Relaxed crystal structures

HfAsS (Immm), relaxed in r2SCAN+rVV10:
{"group": "Immm", "cell": {"a": 3.592, "b": 5.074, "c": 12.302}, "sites": [["Hf", "4i", 0, 0, 0.3618], ["As", "4g", 0, 0.2359, 0], ["S", "4j", 0.5, 0, 0.2124]]}
